Relaxed structures: MgNiN

In MgNiN, one Mg atom in 8 was replaced by Mn or Sn. All runs used one cell of 24 atoms, in which the atoms and the lattice relaxed.

MgNiN (P42/mmc), relaxed in PBEsol (VASP):
{"group": "P4_2/mmc", "cell": {"a": 3.46, "c": 5.915}, "sites": [["Mg", "2e", 0, 0, 0.25], ["N", "2c", 0, 0.5, 0], ["Ni", "2b", 0.5, 0.5, 0]]}

Mn substituting for Mg in MgNiN (P42/mmc), 1 in 8, spin-polarized, relaxed in PBEsol (VASP):
{"group": "I-4m2", "cell": {"a": 6.918, "c": 11.521}, "sites": [["Mg", "2b", 0, 0, 0.5], ["Mg", "2c", 0, 0.5, 0.25], ["Mg", "2d", 0, 0.5, 0.75], ["Mg", "4e", 0, 0, 0.2486], ["Mg", "4f", 0, 0.5, 0.005], ["Mn", "2a", 0, 0, 0], ["N", "8i", 0, 0.2238, 0.895], ["N", "8i", 0, 0.2486, 0.3701], ["Ni", "16j", 0.245, 0.2534, 0.6253]]}

Sn substituting for Mg in MgNiN (P42/mmc), 1 in 8, relaxed in PBEsol (VASP):
{"group": "I-4m2", "cell": {"a": 6.939, "c": 12.147}, "sites": [["Mg", "2b", 0, 0, 0.5], ["Mg", "2c", 0, 0.5, 0.25], ["Mg", "2d", 0, 0.5, 0.75], ["Mg", "4e", 0, 0, 0.2548], ["Mg", "4f", 0, 0.5, 0.5006], ["N", "8i", 0, 0.2535, 0.3777], ["N", "8i", 0, 0.2617, 0.8654], ["Ni", "16j", 0.2468, 0.2502, 0.6297], ["Sn", "2a", 0, 0, 0]]}
